Relaxed surfaces of Ba3SrRu2O9 (P63/mmc)

Miller indices refer to the conventional cell with roughly a = 6.0 Å, c = 15.6 Å. A slab's termination, or an adsorbate's site, needn't be the most stable one. Unless it was free, the lattice is the bulk crystal's, which may come from another functional.

A (0001) slab (12 Ba, 36 O, 8 Ru and 4 Sr atoms), relaxed in r2SCAN:
60
Lattice="5.9237 0 0 0 10.2547 0 0 0 31.2442" pbc="T T F"
Sr 2.962 5.14 8.061
O 1.397 4.049 9.2
O 4.527 4.049 9.2
O 0 1.655 9.436
O 2.962 6.816 9.562
O 1.569 9.241 9.615
O 4.355 9.241 9.615
Ba 2.962 1.482 9.698
Ba 0 6.974 9.98
Ru 0 3.288 10.24
Ru 2.962 8.485 10.543
O 0 4.914 11.582
O 1.348 2.613 11.661
O 4.576 2.613 11.661
Ba 0 10.248 11.748
Ba 2.962 5.089 11.787
O 2.962 10.066 11.84
O 1.611 7.689 11.969
O 4.313 7.689 11.969
Ru 0 3.459 12.99
Ru 2.962 8.542 13.256
Ba 2.962 1.7 13.771
O 1.39 4.283 13.942
O 4.534 4.283 13.942
O 0 1.897 14.038
Ba 0 6.881 14.177
O 1.6 9.433 14.182
O 4.324 9.433 14.182
O 2.962 7.067 14.403
Sr 0 0.136 15.641
Sr 2.962 4.99 15.603
O 0 8.314 16.841
O 1.362 5.949 17.062
O 4.562 5.949 17.062
Ba 2.962 8.5 17.067
O 2.962 3.229 17.206
O 1.572 0.844 17.302
O 4.352 0.844 17.302
Ba 0 3.426 17.473
Ru 0 6.839 17.988
Ru 2.962 1.667 18.254
O 1.351 7.692 19.275
O 4.573 7.692 19.275
O 0 5.315 19.404
Ba 0 0.038 19.458
Ba 2.962 5.133 19.496
O 1.614 2.513 19.583
O 4.31 2.513 19.583
O 2.962 0.213 19.662
Ru 0 6.896 20.701
Ru 2.962 1.838 21.004
Ba 2.962 8.407 21.264
Ba 0 3.644 21.546
O 1.393 6.141 21.629
O 4.531 6.141 21.629
O 0 8.565 21.682
O 2.962 3.472 21.808
O 1.565 1.078 22.044
O 4.359 1.078 22.044
Sr 0 10.241 23.183

A (0001) slab (12 Ba, 36 O, 8 Ru and 4 Sr atoms), relaxed in r2SCAN with the first 20 atoms held:
60
Lattice="5.9237 0 0 0 10.2547 0 0 0 29.7084" pbc="T T F"
Ru 0 3.418 13.107
Ru 2.962 8.545 13.107
Ba 2.962 1.709 13.863
Ba 0 6.836 13.863
O 0 1.825 14.086
O 1.383 4.216 14.081
O 4.541 4.216 14.081
O 2.962 6.952 14.086
O 1.579 9.344 14.081
O 4.344 9.344 14.081
Sr 0 0 15.622
Sr 2.962 5.127 15.622
O 1.579 0.911 17.164
O 4.344 0.911 17.164
O 2.962 3.302 17.158
O 1.383 6.038 17.164
O 4.541 6.038 17.164
O 0 8.43 17.158
Ba 0 3.419 17.381
Ba 2.962 8.546 17.381
Sr 0 0.035 7.993
Sr 2.962 5.163 7.993
O 0 1.86 9.361
O 1.398 4.303 9.365
O 4.526 4.303 9.365
O 2.962 6.987 9.361
O 1.564 9.43 9.365
O 4.36 9.43 9.365
Ba 2.962 1.732 9.873
Ba 0 6.86 9.873
Ru 0 3.449 10.379
Ru 2.962 8.576 10.379
O 1.359 2.651 11.745
O 4.565 2.651 11.745
O 0 4.987 11.741
O 1.603 7.778 11.745
O 4.321 7.778 11.745
O 2.962 10.115 11.741
Ba 0 0.005 11.801
Ba 2.962 5.133 11.801
Ru 2.962 1.71 18.142
Ru 0 6.838 18.142
Ba 0 0.006 19.545
O 2.962 0.169 19.508
O 1.649 2.524 19.477
O 4.275 2.524 19.477
Ba 2.962 5.133 19.545
O 0 5.297 19.508
O 1.313 7.651 19.477
O 4.611 7.651 19.477
Ru 2.962 1.765 20.937
Ru 0 6.892 20.937
Ba 0 3.459 21.57
Ba 2.962 8.586 21.57
O 1.519 1.068 21.725
O 4.405 1.068 21.725
O 1.443 6.195 21.725
O 4.48 6.195 21.725
O 2.962 3.402 21.763
O 0 8.53 21.763

A (10-14) slab (24 Ba, 72 O, 16 Ru and 8 Sr atoms), relaxed in r2SCAN with the first 50 atoms held:
120
Lattice="5.9237 0 0 0 25.6741 0 0 0 28.2201" pbc="T T F"
O 0 21.563 11.808
O 1.383 1.106 11.884
O 4.541 1.106 11.884
Ba 2.962 21.336 11.917
Ba 0 14.711 12.191
O 2.962 14.67 12.439
Ru 2.962 8.044 12.521
O 2.962 18.593 12.483
Ba 0 5.871 12.569
Sr 2.962 12.288 12.568
Ru 2.962 16.531 12.615
Ba 0 18.704 12.567
Sr 2.962 25.125 12.568
O 2.962 5.983 12.653
O 2.962 9.906 12.697
Ba 0 9.865 12.945
Ba 2.962 3.24 13.219
O 0 3.012 13.327
O 1.383 23.47 13.251
O 4.541 23.47 13.251
Ru 0 22.246 13.549
O 1.579 16.583 13.873
O 4.344 16.583 13.873
O 1.604 7.862 14.069
O 4.32 7.862 14.069
O 1.358 20.809 14.151
O 4.566 20.809 14.151
O 1.383 12.088 14.347
O 4.541 12.088 14.347
Ru 2.962 6.425 14.671
O 2.962 25.659 14.893
O 1.579 5.202 14.969
O 4.344 5.202 14.969
Ba 0 25.432 15.001
Ba 2.962 18.807 15.275
O 0 18.766 15.523
Ru 0 12.14 15.606
O 0 22.689 15.567
Sr 0 3.547 15.652
Ba 2.962 9.967 15.654
O 0 10.078 15.738
Sr 0 16.384 15.652
Ru 0 20.627 15.699
Ba 2.962 22.8 15.651
O 0 14.002 15.781
Ba 2.962 13.961 16.03
O 1.579 1.892 16.336
O 4.344 1.892 16.336
Ba 0 7.336 16.304
O 2.962 7.108 16.412
O 3.634 24.172 7.286
O 1.445 3.962 8.312
O 4.46 3.964 8.312
O 4.268 12.354 8.616
O 2.892 17.201 8.748
Ru 2.905 23.629 8.722
O 1.214 22.985 8.866
Ba 5.922 17.103 9.068
O 0.27 10.51 9.272
Ba 2.939 1.973 9.45
Ru 5.913 3.937 9.377
Sr 0.01 8.12 9.497
O 5.867 14.357 9.549
Sr 5.823 21.078 9.469
O 5.913 1.875 9.607
Ru 5.83 12.373 9.631
Ba 3.025 14.542 9.576
O 5.916 5.837 9.693
Ba 2.979 10.411 9.779
Ba 2.957 5.578 9.923
O 4.059 22.713 9.864
O 4.38 19.235 10.038
O 2.769 24.997 10.003
O 1.513 19.292 10.071
Ru 2.931 18.09 10.387
Ba 5.886 24.899 10.391
O 1.714 12.482 10.478
O 1.374 3.754 11.036
O 4.545 3.756 11.039
O 4.315 8.136 11.136
O 1.569 16.697 11.102
O 4.311 16.671 11.072
O 1.608 8.088 11.151
O 4.989 12.159 11.264
Ru 0 2.349 11.582
Ru 2.962 0.648 16.638
O 2.027 16.513 16.956
O 1.349 12 17.149
O 4.531 11.974 17.119
O 1.353 20.535 17.084
O 4.57 20.584 17.07
O 1.583 24.915 17.181
O 4.336 24.917 17.185
O 4.676 16.189 17.742
Ba 2.924 3.772 17.829
Ru 5.893 10.581 17.834
O 4.474 9.379 18.149
O 5.731 3.674 18.217
O 1.418 9.436 18.182
Ba 5.919 23.093 18.297
O 1.097 5.959 18.356
Ba 0.017 18.26 18.441
O 2.954 22.835 18.527
O 2.951 1.122 18.613
Ba 0.063 14.13 18.644
Ru 2.868 16.299 18.589
O 2.905 14.315 18.671
Sr 2.972 20.551 18.723
Ba 5.9 1.024 18.771
Sr 2.861 7.594 18.751
Ru 2.952 24.734 18.843
O 3.232 18.161 18.948
Ba 2.96 11.569 19.152
O 4.177 5.687 19.354
Ru 5.867 5.042 19.498
O 5.854 11.47 19.472
O 1.306 16.317 19.604
O 1.498 24.707 19.908
O 4.407 24.71 19.909
O 0.673 4.499 20.934

A (10-11) slab (36 Ba, 108 O, 24 Ru and 12 Sr atoms), relaxed in r2SCAN with the first 70 atoms held:
180
Lattice="11.8427 0 0 2.963 16.2737 0 0 0 30.9172" pbc="T T F"
O 2.957 13.929 12.807
O 8.879 13.929 12.807
Ba 5.919 14.171 12.768
Ba 11.84 14.171 12.768
Sr 5.917 4.095 13.025
Sr 11.838 4.095 13.025
O 5.918 10.535 13.242
O 11.839 10.535 13.242
Ba 2.956 10.293 13.281
Ba 8.878 10.293 13.281
Ba 2.955 1.887 14.093
Ba 8.877 1.887 14.093
Ba 5.915 7.76 14.241
Ba 11.836 7.76 14.241
O 5.915 2.057 14.269
O 11.837 2.057 14.269
O 4.316 15.873 14.31
O 7.521 15.874 14.309
O 10.238 15.873 14.31
O 13.442 15.874 14.309
O 1.576 5.265 14.375
O 4.338 5.271 14.376
O 7.497 5.265 14.375
O 10.259 5.271 14.376
O 2.954 7.715 14.375
O 8.875 7.715 14.375
Ru 2.957 14.349 14.629
Ru 8.879 14.349 14.629
O 4.336 13.169 15.076
O 7.495 13.174 15.079
O 10.258 13.169 15.076
O 13.417 13.174 15.079
Ru 2.955 5.943 15.44
Ru 8.876 5.943 15.44
Ru 5.916 0.63 15.477
Ru 11.837 0.63 15.477
Sr 5.917 11.423 15.459
Sr 11.838 11.423 15.459
O 4.338 9.673 15.838
O 7.497 9.678 15.841
O 10.259 9.673 15.838
O 13.418 9.678 15.841
Ru 2.955 8.498 16.288
Ru 8.876 8.498 16.288
O 1.373 1.308 16.542
O 4.532 1.303 16.541
O 7.295 1.308 16.542
O 10.454 1.303 16.541
O 2.958 15.132 16.542
O 8.879 15.132 16.542
O 2.955 4.516 16.648
O 8.876 4.516 16.648
O 1.596 6.974 16.607
O 4.312 6.973 16.608
O 7.517 6.974 16.607
O 10.234 6.973 16.608
Ba 5.919 15.087 16.677
Ba 11.84 15.087 16.677
Ba 5.915 4.687 16.824
Ba 11.836 4.687 16.824
Ba 2.955 12.554 17.636
Ba 8.877 12.554 17.636
O 5.915 12.312 17.675
O 11.837 12.312 17.675
Sr 2.954 2.478 17.893
Sr 8.875 2.478 17.893
Ba 5.915 8.676 18.149
Ba 11.836 8.676 18.149
O 2.955 8.918 18.11
O 8.876 8.918 18.11
O 11.843 15.726 7.91
O 5.958 15.661 7.966
Sr 2.946 5.797 8.113
Ba 2.971 16.085 8.232
Ba 8.857 16.064 8.236
O 3.063 3.857 9.187
O 1.599 1.367 9.439
O 1.375 6.754 9.407
O 4.486 6.807 9.396
O 4.348 1.34 9.499
O 7.477 1.347 9.487
O 10.274 1.352 9.495
O 8.862 3.859 9.537
O 7.313 6.76 9.529
O 10.396 6.776 9.538
Ba 6.177 4.134 9.618
Ba 11.51 4.171 9.612
Ba 8.862 9.059 9.607
O 5.927 9.272 9.569
O 11.824 9.268 9.569
Ba 2.951 9.263 9.738
Ru 5.92 16.114 9.737
Ru 11.836 16.083 9.698
O 10.39 14.911 10.13
O 13.281 14.916 10.138
O 4.463 14.966 10.215
O 7.34 14.944 10.267
Ru 2.962 2.459 10.477
Ru 5.917 7.51 10.475
Ru 11.807 7.512 10.482
Ru 8.869 2.325 10.589
Sr 2.961 13.101 10.602
Sr 8.871 13.074 10.599
O 7.385 11.231 11.02
O 4.466 11.264 11.005
O 10.39 11.258 11.023
O 13.307 11.251 11.008
Ru 5.916 10.131 11.391
Ru 11.838 10.137 11.39
O 1.584 3.279 11.471
O 4.303 3.217 11.56
O 8.869 0.543 11.677
O 2.916 0.749 11.659
O 7.496 3.021 11.696
O 10.237 3.034 11.701
O 5.874 6.005 11.653
O 11.812 6.018 11.674
O 7.242 8.513 11.692
O 10.496 8.538 11.69
O 13.188 8.54 11.692
O 4.551 8.556 11.695
Ba 5.921 0.517 11.836
Ba 11.83 0.525 11.826
Ba 2.949 6.069 11.937
Ba 8.867 6.103 11.888
Ba 5.925 0.471 19.03
Ba 11.842 0.505 18.98
Ba 2.962 6.048 19.091
Ba 8.871 6.057 19.081
O 2.981 0.555 19.243
O 4.556 3.539 19.215
O 7.297 3.553 19.221
O 5.923 6.03 19.24
O 4.567 14.307 19.226
O 7.259 14.308 19.227
O 10.513 14.334 19.225
O 13.203 14.291 19.222
O 8.919 0.569 19.264
O 11.878 5.824 19.258
O 1.366 3.293 19.448
O 10.49 3.356 19.355
Ru 5.916 12.71 19.527
Ru 11.838 12.716 19.526
O 4.448 11.596 19.909
O 7.365 11.588 19.894
O 10.37 11.616 19.897
O 13.288 11.582 19.912
Ru 5.923 4.248 20.328
Sr 2.951 9.746 20.316
Sr 8.884 9.773 20.318
Ru 11.83 4.114 20.44
Ru 5.949 15.335 20.435
Ru 11.838 15.337 20.443
O 10.415 7.904 20.649
O 1.449 7.881 20.703
O 4.474 7.93 20.779
O 7.364 7.936 20.788
Ru 11.834 6.732 21.18
Ru 5.919 6.764 21.219
Ba 2.962 13.584 21.179
Ba 3.283 2.402 21.305
Ba 8.616 2.44 21.299
O 5.93 13.579 21.348
O 11.828 13.575 21.348
Ba 8.893 13.788 21.31
O 5.93 2.714 21.38
O 4.518 5.22 21.422
O 7.315 5.227 21.43
O 10.443 5.233 21.417
O 7.359 16.07 21.379
O 10.442 16.087 21.388
O 1.349 5.206 21.48
O 13.27 16.039 21.521
O 4.538 16.094 21.509
O 11.725 2.716 21.73
Ba 2.941 6.762 22.685
Ba 8.898 6.783 22.681
Sr 11.846 0.777 22.804
O 5.911 7.121 23.007
O 11.794 7.186 22.951

A (10-13) slab (36 Ba, 108 O, 24 Ru and 12 Sr atoms), relaxed in r2SCAN with the first 70 atoms held:
180
Lattice="11.8427 0 0 -2.9536 21.8018 0 0 0 26.7612" pbc="T T F"
O 2.959 4.229 11.36
O 8.881 4.229 11.36
Ba 2.965 21.199 11.534
Ba 8.886 21.199 11.534
Sr 2.958 1.85 11.564
Sr 8.88 1.85 11.564
Ba -0.002 4.303 11.594
Ba 5.919 4.303 11.594
O 0.004 21.273 11.767
O 5.925 21.273 11.767
O 2.962 14.366 12.127
O 8.883 14.366 12.127
Ba 0.002 14.6 12.2
Ba 5.923 14.6 12.2
Ru 0.004 19.456 12.211
Ru 5.925 19.456 12.211
O 1.6 6.446 12.421
O 4.317 6.445 12.422
O 7.522 6.446 12.421
O 10.238 6.445 12.422
O 0.004 17.396 12.372
O 5.926 17.396 12.372
Ba 2.965 17.295 12.473
Ba 8.886 17.295 12.473
Ru 2.959 7.952 12.816
Ru 8.881 7.952 12.816
O 1.58 9.208 12.943
O 4.343 9.205 12.938
O 7.502 9.208 12.943
O 10.264 9.205 12.938
O 1.38 2.298 13.298
O 4.539 2.293 13.295
O 7.301 2.298 13.298
O 10.46 2.293 13.295
Sr 0 10.941 13.381
Sr 5.921 10.941 13.381
O -1.38 19.583 13.463
O 1.383 19.588 13.467
O 4.542 19.583 13.463
O 7.304 19.588 13.467
O -1.58 12.673 13.818
O 1.579 12.676 13.823
O 4.341 12.673 13.818
O 7.5 12.676 13.823
Ru 2.962 13.929 13.945
Ru 8.883 13.929 13.945
Ba 2.956 4.586 14.288
Ba 8.878 4.586 14.288
O -1.6 15.435 14.34
O 1.604 15.436 14.339
O 4.321 15.435 14.34
O 7.526 15.436 14.339
O -0.004 4.485 14.389
O 5.917 4.485 14.389
Ru -0.004 2.425 14.55
Ru 5.918 2.425 14.55
Ba -0.002 7.281 14.561
Ba 5.919 7.281 14.561
O 2.959 7.515 14.635
O 8.881 7.515 14.635
O -0.004 0.608 14.994
O 5.918 0.608 14.994
Ba 2.956 0.682 15.228
Ba 8.878 0.682 15.228
Ba 0.002 17.578 15.167
Ba 5.923 17.578 15.167
Sr 2.963 20.031 15.197
Sr 8.884 20.031 15.197
O 2.962 17.652 15.401
O 8.883 17.652 15.401
O 5.404 2.13 7.329
O 0.785 11.38 7.978
O 5.376 11.623 7.973
Sr -0.118 5.153 8.155
Ba 8.82 8.609 8.351
O -0.006 18.103 8.465
O 5.954 18.299 8.473
Ba 3.281 3.639 8.613
O 2.701 21.126 8.584
Ru 5.828 1.166 8.701
Ba 2.997 18.32 8.779
Ba 8.921 18.351 8.786
O -2.661 21.104 8.839
Ba -0.016 20.754 8.912
O 2.359 1.338 8.987
Ba 6.18 21.049 9.027
Ru 0.412 1.294 9.05
O 0.505 3.226 9.091
O -1.26 10.071 9.16
O 7.251 10.191 9.277
O 1.596 5.894 9.544
Ru -0.047 11.647 9.456
O 10.277 6.1 9.567
Ru 5.964 11.692 9.585
O -1.451 12.758 9.599
O 7.359 1.036 9.735
O 4.396 5.793 9.712
O 7.483 6.056 9.654
Sr 2.959 14.504 9.65
Sr 8.858 14.559 9.728
O 10.544 1.2 9.916
O 7.362 16.436 10.049
O 4.487 16.457 10.03
O 5.027 2.054 10.143
O 7.293 12.806 10.099
O 1.163 13.018 10.091
O -1.41 16.346 10.123
O 1.487 16.402 10.106
O 4.689 13.013 10.178
Ru 5.929 17.641 10.22
Ru 0.022 17.553 10.251
Ba 5.827 8.073 10.688
O -1.348 19.051 10.722
O 1.379 19.091 10.705
O 4.55 19.145 10.692
O 7.316 19.124 10.714
Ba 0.06 8.145 10.762
O 2.967 8.065 10.801
O 8.872 8.117 10.818
Ru 2.974 6.08 10.865
Ru 8.847 6.053 10.869
O 5.319 10.639 10.919
O 0.385 10.762 10.999
Ba 8.943 10.957 11.131
Ba 2.917 11.468 11.451
Ba 3.004 10.413 15.31
Ba 8.821 10.924 15.63
O 5.536 11.119 15.762
O 0.602 11.242 15.842
O 8.892 13.764 15.944
Ru 2.947 15.801 15.896
Ru 8.917 15.828 15.892
O 7.269 2.83 16.04
O 10.448 2.757 16.047
Ba 5.861 13.736 15.999
O 2.954 13.816 15.96
O 1.372 2.736 16.069
O 4.542 2.79 16.057
Ba 0.094 13.808 16.073
Ru -0.008 4.24 16.542
Ru 5.9 4.328 16.511
O 7.332 5.535 16.638
O 1.232 8.868 16.583
O 0.895 19.827 16.618
O 1.434 5.424 16.732
O 10.401 5.445 16.712
O 4.435 5.479 16.655
O 4.758 8.864 16.67
O 10.471 9.075 16.662
O 7.222 20.68 16.849
Sr 8.906 7.322 17.033
O 1.525 16.088 17.049
O -1.436 20.846 17.024
Sr 2.962 7.377 17.111
O -1.562 15.825 17.107
O 7.372 9.123 17.162
Ru -0.043 10.189 17.176
O 7.487 15.782 17.194
O 4.326 15.987 17.217
Ru 5.969 10.234 17.305
O -1.33 11.69 17.484
O 7.182 11.81 17.601
Ba 11.586 0.832 17.734
O 5.417 18.655 17.673
Ru 5.51 20.587 17.711
Ba 5.937 1.127 17.849
O 3.562 20.543 17.773
O 8.583 0.778 17.921
Ba 8.844 3.53 17.975
Ba 2.925 3.561 17.983
Ba 2.64 18.243 18.148
Ru 0.094 20.716 18.061
O 3.219 0.755 18.179
O -0.033 3.583 18.288
O 5.927 3.778 18.297
Ba 8.944 13.272 18.41
Sr 6.039 16.727 18.607
O 0.546 10.258 18.789
O 5.137 10.502 18.784
O 0.519 19.75 19.432

A (10-10) slab (12 Ba, 36 O, 8 Ru and 4 Sr atoms), relaxed in r2SCAN:
60
Lattice="5.9237 0 0 0 15.4442 0 0 0 27.7645" pbc="T T F"
O 2.962 1.559 7.862
O 2.962 6.163 7.862
Ba 0 1.883 8.087
Ba 0 5.839 8.087
O 1.544 3.861 8.72
O 4.379 3.861 8.72
Ru 2.962 2.501 9.43
Ru 2.962 5.221 9.429
O 1.532 1.52 10.229
O 4.392 1.52 10.229
O 1.532 6.202 10.228
O 4.392 6.202 10.228
O 2.962 3.861 11.032
Ba 0 3.861 11.324
Sr 0 7.764 11.288
Sr 0 15.402 11.287
O 2.962 11.583 11.697
Ba 0 11.583 11.858
O 1.513 9.236 12.419
O 4.411 9.236 12.419
O 1.513 13.93 12.419
O 4.411 13.93 12.419
Ba 2.962 1.652 12.821
Ba 2.962 6.07 12.821
O 0 1.531 12.98
O 0 6.191 12.98
Ru 2.962 10.192 13.13
Ru 2.962 12.975 13.13
O 1.35 3.861 13.832
O 4.574 3.861 13.832
O 1.612 11.583 13.932
O 4.311 11.583 13.932
Ru 0 2.47 14.634
Ru 0 5.253 14.634
O 2.962 9.253 14.785
O 2.962 13.913 14.785
Ba 0 9.374 14.944
Ba 0 13.792 14.944
O 1.449 1.514 15.346
O 4.475 1.514 15.346
O 1.449 6.208 15.346
O 4.475 6.208 15.346
Ba 2.962 3.861 15.907
O 0 3.861 16.068
Ba 2.962 11.583 16.441
Sr 2.962 0.042 16.477
Sr 2.962 7.68 16.477
O 0 11.583 16.733
O 1.43 9.243 17.536
O 4.494 9.243 17.536
O 1.43 13.924 17.536
O 4.493 13.924 17.536
Ru 0 10.223 18.335
Ru 0 12.943 18.335
O 1.418 11.583 19.044
O 4.506 11.583 19.044
Ba 2.962 9.606 19.677
Ba 2.962 13.561 19.678
O 0 9.281 19.902
O 0 13.885 19.902

A (10-12) slab (24 Ba, 72 O, 16 Ru and 8 Sr atoms), relaxed in r2SCAN with the first 72 atoms held:
120
Lattice="5.9237 0 0 0 18.5387 0 0 0 33.9342" pbc="T T F"
O 1.383 2.056 12.171
O 4.541 2.056 12.171
Ba 0 15.462 12.435
O 2.962 15.212 12.461
O 2.962 8.811 12.577
Ba 0 8.888 12.694
Ba 2.962 18.16 12.697
O 0 18.237 12.814
O 0 11.836 12.93
Ba 2.962 11.585 12.956
O 1.579 6.453 13.22
O 4.344 6.453 13.22
Ru 0 1.686 13.375
O 0 3.383 14.16
Ba 2.962 3.262 14.381
O 1.383 16.73 14.738
O 4.541 16.73 14.738
O 1.358 1 14.774
O 4.566 1 14.774
Sr 0 5.672 14.831
Ru 0 11.901 14.798
Sr 2.962 14.942 14.831
O 1.358 10.345 14.889
O 4.566 10.345 14.889
O 1.383 13.154 14.925
O 4.541 13.154 14.925
Ru 0 17.983 14.864
Ba 2.962 8.083 15.282
O 0 7.961 15.502
Ru 0 9.658 16.287
O 1.579 4.892 16.443
O 4.344 4.892 16.443
O 0 18.048 16.733
Ba 2.962 18.298 16.706
O 0 11.647 16.849
Ba 0 2.457 16.969
Ba 2.962 11.724 16.965
O 2.962 2.534 17.085
Ba 0 14.422 17.228
O 2.962 14.672 17.201
O 1.383 9.289 17.491
O 4.541 9.289 17.491
Ru 2.962 4.523 17.647
O 2.962 6.22 18.432
Ba 0 6.098 18.652
O 1.579 1.027 19.009
O 4.344 1.027 19.009
O 1.604 3.836 19.046
O 4.32 3.836 19.046
Ru 2.962 2.28 19.136
Sr 2.962 8.509 19.103
Ru 2.962 14.737 19.07
Sr 0 17.778 19.103
O 1.604 13.181 19.16
O 4.32 13.181 19.16
O 1.579 15.99 19.197
O 4.344 15.99 19.197
Ba 0 10.919 19.553
O 2.962 10.798 19.774
Ru 2.962 12.495 20.559
O 1.383 7.728 20.714
O 4.541 7.728 20.714
O 2.962 2.345 21.004
Ba 0 2.596 20.978
O 2.962 14.483 21.12
Ba 2.962 5.293 21.24
Ba 0 14.56 21.237
O 0 5.37 21.357
Ba 2.962 17.258 21.499
O 0 17.508 21.473
O 1.579 12.125 21.763
O 4.344 12.125 21.763
O 1.488 17.78 8.059
O 4.436 17.78 8.059
O 2.962 8.816 8.645
O 2.962 15.46 8.624
Ba 0 15.564 8.576
Ba 0 8.659 8.973
Ru 2.962 17.42 9.041
O 2.962 0.585 9.959
Ba 0 0.233 10.133
Ru 2.962 8.95 10.459
O 1.512 13.896 10.512
O 4.412 13.896 10.512
O 1.598 16.672 10.53
O 4.325 16.672 10.53
Sr 2.962 2.757 10.63
O 1.52 7.419 10.644
O 4.404 7.419 10.644
O 1.522 10.182 10.565
O 4.402 10.182 10.565
Sr 0 12.102 10.563
Ru 2.962 15.086 10.582
O 2.962 5.043 11.297
Ba 0 5.315 11.443
Ru 2.962 6.824 11.971
Ru 0 7.357 21.963
Ba 2.962 8.866 22.491
O 0 9.138 22.637
O 1.442 6.762 23.29
O 4.481 6.762 23.29
Sr 0 11.424 23.305
O 1.45 0.285 23.422
O 4.474 0.285 23.422
Sr 2.962 2.079 23.371
O 1.44 3.999 23.37
O 4.484 3.999 23.37
O 1.363 16.047 23.404
O 4.56 16.047 23.404
Ru 0 17.633 23.352
Ru 0 5.231 23.475
Ba 2.962 13.948 23.801
O 0 13.596 23.975
Ru 0 15.3 24.894
Ba 2.962 5.522 24.961
O 0 5.365 25.289
O 0 17.259 25.31
Ba 2.962 17.155 25.358
O 1.474 14.939 25.875
O 4.45 14.939 25.875

A (11-20) slab (24 Ba, 72 O, 16 Ru and 8 Sr atoms), relaxed in r2SCAN:
120
Lattice="10.2547 0 0 0 15.4442 0 0 0 27.4507" pbc="T T F"
O 5.998 1.3 8.215
O 7.592 3.861 8.192
O 5.999 6.421 8.214
O 4.256 9.023 8.214
O 2.663 11.584 8.192
O 4.256 14.144 8.215
Sr 0 0 9.216
Sr 0 7.722 9.216
Ru 6.809 2.47 9.361
O 5.334 3.861 9.441
Ba 9.923 3.861 9.431
Ru 6.81 5.252 9.36
Ru 3.445 10.193 9.36
Ba 0.332 11.583 9.431
O 4.92 11.583 9.441
Ru 3.445 12.974 9.361
Ba 3.684 1.128 9.457
O 8.449 1.468 9.486
O 8.449 6.253 9.486
Ba 3.684 6.594 9.456
Ba 6.57 8.85 9.456
O 1.805 9.191 9.486
O 1.806 13.976 9.486
Ba 6.571 14.316 9.457
O 1.082 1.602 10.475
O 1.084 6.119 10.472
O 9.171 9.326 10.472
O 9.173 13.842 10.475
O 6.029 1.451 10.848
O 2.574 3.86 10.806
O 7.609 3.861 10.79
O 6.029 6.272 10.847
O 4.226 9.173 10.847
O 2.646 11.583 10.79
O 7.68 11.585 10.806
O 4.226 13.993 10.848
Ru 1.707 2.514 12.03
O 0.141 3.862 11.985
Ru 1.708 5.208 12.029
Ru 8.547 10.236 12.029
O 10.113 11.583 11.985
Ru 8.547 12.931 12.03
O 3.273 1.487 12.199
Ba 5.066 3.862 12.159
O 3.274 6.234 12.196
O 6.981 9.211 12.196
Ba 5.189 11.583 12.159
O 6.982 13.957 12.199
Ba 8.411 1.792 12.301
Ba 8.411 5.93 12.301
Ba 1.844 9.515 12.301
Ba 1.843 13.652 12.301
Sr 5.127 0 12.516
Sr 5.127 7.722 12.515
O 0.783 1.511 13.313
O 0.784 6.214 13.31
O 9.47 9.231 13.31
O 9.472 13.933 13.313
O 2.385 3.862 13.445
O 7.87 11.583 13.445
O 7.512 3.861 14.006
O 2.742 11.584 14.006
O 5.912 1.508 14.141
O 5.91 6.211 14.138
O 4.344 9.233 14.138
O 4.343 13.936 14.141
Sr 0 0 14.936
Sr 0 7.722 14.934
Ba 3.284 1.792 15.15
Ba 6.971 13.652 15.15
Ba 3.284 5.93 15.15
Ba 6.971 9.514 15.15
O 8.402 1.489 15.255
Ba 10.193 3.861 15.292
O 8.4 6.235 15.252
O 1.855 9.209 15.252
Ba 0.062 11.584 15.292
O 1.853 13.956 15.255
Ru 6.835 2.514 15.422
Ru 6.835 5.208 15.42
Ru 3.42 10.236 15.42
Ru 3.419 12.931 15.422
O 5.269 3.861 15.466
O 4.986 11.584 15.466
O 0.902 1.451 16.604
O 7.702 3.863 16.645
O 0.901 6.271 16.602
O 9.354 9.173 16.602
O 2.553 11.582 16.645
O 9.353 13.994 16.604
O 2.482 3.861 16.661
O 7.773 11.583 16.661
O 6.211 1.603 16.979
O 6.209 6.12 16.975
O 4.045 9.324 16.975
O 4.043 13.841 16.979
Ba 8.812 1.128 17.995
O 3.322 1.469 17.965
O 0.207 3.861 18.009
Ba 4.796 3.861 18.02
O 3.321 6.254 17.965
Ba 8.811 6.594 17.993
Ba 1.444 8.85 17.993
O 6.933 9.19 17.965
Ba 5.459 11.583 18.02
O 10.048 11.583 18.009
O 6.933 13.975 17.965
Ba 1.443 14.316 17.995
Ru 1.682 2.47 18.091
Ru 1.682 5.252 18.09
Ru 8.573 10.192 18.09
Ru 8.572 12.974 18.091
Sr 5.127 0 18.235
Sr 5.127 7.722 18.235
O 0.872 1.301 19.237
O 0.871 6.422 19.236
O 9.384 9.022 19.236
O 9.383 14.143 19.237
O 2.464 3.861 19.258
O 7.79 11.583 19.258
